Relaxed surfaces of Pb2ScSbO6 (C2/c)

Miller indices refer to the conventional cell with roughly a = 10.0 Å, b = 5.7 Å, c = 9.9 Å, beta = 109.2°. A slab's termination, or an adsorbate's site, needn't be the most stable one. Unless it was free, the lattice is the bulk crystal's, which may come from another functional.

A (111) slab (36 O, 12 Pb, 6 Sb and 6 Sc atoms), relaxed in r2SCAN with the first 20 atoms held:
60
Lattice="5.7309 0 0 0.068 11.4665 0 0 0 25.5138" pbc="T T F"
O 5.726 5.609 11.515
O 2.727 5.808 11.729
O 0.279 8.44 11.745
O 5.601 11.185 11.739
Sc 4.302 1.425 11.816
Sb 1.444 4.282 11.83
Sc 4.316 7.138 11.845
Sb 1.478 10.015 11.83
O 2.609 0.123 11.915
O 0.161 2.755 11.932
O 3.085 8.845 11.922
O 2.893 2.955 12.146
Pb 1.482 1.475 13.727
O 1.318 4.54 13.79
O 1.285 10.075 13.817
Pb 4.446 10.115 13.789
O 4.428 1.169 13.936
Pb 1.368 7.061 13.937
O 4.528 7.1 13.909
Pb 4.264 4.235 13.999
O 2.942 8.501 7.507
O 2.893 2.749 7.659
O 5.707 8.527 7.687
O 2.892 0.021 7.783
O 5.725 0.067 7.79
O 5.656 2.82 7.815
O 3.012 5.703 7.8
Sc 1.494 9.876 7.807
Sb 4.293 1.383 7.866
Sc 1.498 4.295 7.86
O 5.696 5.754 7.949
Sb 4.309 7.187 7.874
Pb 1.466 1.339 9.445
Pb 4.366 4.291 9.538
O 4.182 1.474 9.789
O 1.562 4.119 9.828
O 4.234 7.374 9.784
O 1.611 9.976 9.815
Pb 4.296 9.958 9.836
Pb 1.38 7.071 9.956
O 2.755 2.647 15.494
O 2.606 8.184 15.723
Sb 4.322 1.427 15.897
O 5.413 3.132 15.91
Sc 1.435 4.298 15.925
Sb 4.349 7.193 15.912
Sc 1.483 10.091 15.928
O 3.279 5.469 15.963
O 0.297 6.114 16.043
O 5.406 8.906 16.009
O 3.277 11.238 16.016
O 0.26 0.388 16.227
O 3.938 1.769 17.804
O 1.828 3.837 17.845
O 4.055 7.439 17.845
Pb 4.092 4.192 17.879
Pb 1.707 7.469 17.904
O 1.923 9.695 17.88
Pb 4.215 9.948 17.883
Pb 1.616 1.6 18.02

A (111) slab (36 O, 12 Pb, 6 Sb and 6 Sc atoms), relaxed in r2SCAN:
60
Lattice="5.7309 0 0 0.068 11.4665 0 0 0 27.2408" pbc="T T F"
O 1.049 4.642 7.536
Pb 1.234 6.837 7.545
Pb 4.465 4.365 7.573
O 4.641 6.828 7.58
O 2.82 2.573 9.158
O 5.451 2.944 9.372
Sc 1.493 4.115 9.417
O 2.706 8.288 9.425
O 3.262 5.447 9.45
Sb 4.351 7.161 9.485
O 5.582 8.736 9.608
O 3.132 11.302 9.626
Sb 4.25 1.405 9.705
O 0.311 6.025 9.724
Sc 1.508 10.029 9.681
O 0.016 0.141 9.777
Pb 1.497 7.116 11.447
Pb 4.411 9.996 11.365
O 4.186 7.198 11.482
O 4.149 1.673 11.599
O 1.694 4.206 11.621
Pb 4.221 4.317 11.609
O 1.621 9.869 11.637
Pb 1.394 1.413 11.831
O 5.776 11.356 13.341
O 5.664 5.554 13.452
O 2.697 0.096 13.566
O 0.213 2.766 13.56
Sb 1.463 4.306 13.62
Sc 4.356 7.199 13.551
Sb 1.497 10.039 13.62
Sc 4.301 1.412 13.69
O 2.713 5.846 13.681
O 0.229 8.516 13.675
O 2.993 3.058 13.789
O 2.949 8.723 13.9
Pb 1.532 7.199 15.41
Pb 4.436 4.295 15.632
O 1.232 4.406 15.62
O 4.508 6.939 15.642
O 1.373 10.209 15.604
O 4.471 1.414 15.759
Pb 1.429 1.496 15.794
Pb 4.314 10.082 15.876
O 2.615 2.587 17.517
Sb 4.407 7.207 17.535
O 2.91 8.471 17.464
O 5.592 8.776 17.615
Sc 1.486 10.049 17.56
O 3.143 11.342 17.633
O 0.22 0.324 17.816
Sb 4.306 1.451 17.756
O 5.395 3.165 17.791
Sc 1.433 4.497 17.823
O 3.206 5.668 17.868
O 0.106 6.039 18.083
Pb 1.692 1.775 19.696
O 4.016 1.784 19.661
O 1.878 3.97 19.705
Pb 4.192 4.247 19.667

A (11-3) slab (48 O, 16 Pb, 8 Sb and 8 Sc atoms), relaxed in r2SCAN with the first 32 atoms held:
80
Lattice="5.7309 0 0 0.0387 16.2608 0 0 0 26.6485" pbc="T T F"
O 4.161 8.046 11.639
Pb 1.467 3.917 11.837
Pb 1.544 16.175 11.797
O 4.114 16.202 11.836
Sc 4.288 2.005 11.881
Sb 4.287 6.085 11.891
Pb 1.376 8.253 11.945
Sc 4.287 10.165 11.901
O 4.499 12.229 11.945
Sb 4.307 14.215 11.891
Pb 1.339 12.256 11.985
O 4.413 4.124 12.143
O 0.183 14.303 13.061
O 2.594 2.101 13.183
O 5.736 6.396 13.219
O 2.698 10.045 13.231
O 3.004 6.182 13.418
O 5.696 9.83 13.43
O 3.108 14.126 13.465
O 5.519 1.923 13.588
O 1.288 12.102 14.505
O 1.203 3.998 14.703
Pb 4.363 3.97 14.664
Sc 1.415 6.062 14.747
Pb 4.325 7.974 14.704
O 1.588 0.025 14.812
Sb 1.395 2.011 14.758
Sb 1.414 10.142 14.758
Pb 4.234 12.31 14.811
Sc 1.414 14.222 14.768
Pb 4.158 0.052 14.851
O 1.541 8.181 15.01
O 2.687 1.944 7.547
O 2.701 10.068 7.561
O 5.4 1.96 7.968
O 5.436 10.057 7.984
Pb 4.004 11.744 8.31
Pb 3.951 3.701 8.413
Pb 3.964 0.295 8.508
O 1.422 4.029 8.846
Pb 4.028 8.395 8.818
O 1.404 12.188 8.878
Sb 1.321 2.025 8.964
Sb 1.359 10.149 8.983
O 1.51 8.095 9.074
O 1.537 16.253 9.077
Sc 1.38 6.057 9.342
Sc 1.353 14.145 9.299
O 3.121 2.162 10.092
O 3.174 10.263 10.067
O 5.513 14.278 10.347
O 5.592 5.942 10.443
O 2.827 5.821 10.592
O 0.355 2.052 10.699
O 0.401 10.143 10.699
O 2.709 14.148 10.707
O 2.993 2.079 15.941
O 5.3 6.084 15.95
O 5.346 14.175 15.95
O 2.875 10.406 16.057
O 0.11 10.284 16.205
O 0.189 1.949 16.302
O 2.527 5.964 16.581
O 2.581 14.065 16.557
Sc 4.348 2.081 17.35
Sc 4.322 10.17 17.306
O 4.192 8.132 17.574
O 4.204 16.234 17.571
Sb 4.343 6.078 17.666
Sb 4.38 14.201 17.685
O 4.298 4.039 17.771
Pb 1.673 7.832 17.83
O 4.28 12.197 17.802
Pb 1.737 15.931 18.141
Pb 1.751 12.525 18.236
Pb 1.698 4.483 18.338
O 0.265 6.169 18.664
O 0.302 14.267 18.681
O 3.001 6.158 19.087
O 3.015 14.283 19.101
